AgZn2GaS4 (Aem2)

This crystal was modelled from AgZn2GaS4 (I-42m; itself a constructed crystal) by rearranging the Zn and Ag atoms into a pattern of space group Aem2.

Structure relaxed by HSE06 in the program VASP. Relaxed separately: r2SCAN (VASP) and the machine-learned potential MACE-MPA-0.

Computing times, on virtual CPUs of a shared Intel Xeon server
Method | k-points | One run
HSE06 (VASP) | 3×3×2 | 11 min on 16 CPUs
r2SCAN (VASP) | 4×4×3 | 4.2 min on 8 CPUs
r2SCAN-L (VASP) | 4×4×3 | 5.1 min on 2 CPUs
N12-SX (VASP) | 2×2×2 | 5.4 min on 6 CPUs
MACE-MPA-0 | n/a | under 1 s on 1 CPU
One run is the wall time to compute the 16-atom cell from scratch, at fixed geometry with those k-points, plus any analysis of its bands, orbitals and charges, which differs between methods. Semilocal runs correct the energies, forces and stresses of HSE06 (VASP) for a coarse k-mesh, and a single run's time leaves them out.

The formation energy's elemental references include the S8 molecule. The HSE06 k-mesh is coarse, which can put its gap about 0.05 eV off.

{"space_group": "Aem2 (No. 39)", "abc_angstrom": [7.748, 7.663, 11.23], "angles": [90, 90, 90], "sites": [["S", "8d", 0.2348, 0.0052, 0.132], ["S", "4c", 0.0031, 0.25, 0.3766], ["S", "4c", 0.4907, 0.25, 0.3559], ["Zn", "4a", 0, 0, 0.0024], ["Ag", "4b", 0.5, 0, 0.0027], ["Ga", "4c", 0.2466, 0.25, 0.2492], ["Zn", "4c", 0.7458, 0.25, 0.2491]]}

Band gap (eV): HSE06 gives 1.89, r2SCAN gives 1.22
Formation energy (eV/atom): HSE06 gives −0.754, r2SCAN gives −0.779, MACE-MPA-0 gives −0.643
Volume per atom (Å³): HSE06 gives 20.84, r2SCAN gives 20.53, MACE-MPA-0 gives 21.25
Bulk modulus (GPa): MACE-MPA-0 gives 65

In HSE06 the gap is nearly direct in this ordered cell; the valence edge is mainly S p and Ag d; the conduction edge is mainly S s and Zn s. PBEsol+D3(BJ) in the program GPAW disagrees on the band gap, giving 0.64 eV. PBEsol in the program VASP disagrees on the band gap, giving 0.70 eV.

At 0 K, MACE-MPA-0 finds no imaginary vibration in a supercell of 64 atoms. In HSE06 another ordering, of space group Fmm2, lies 23 meV/atom lower.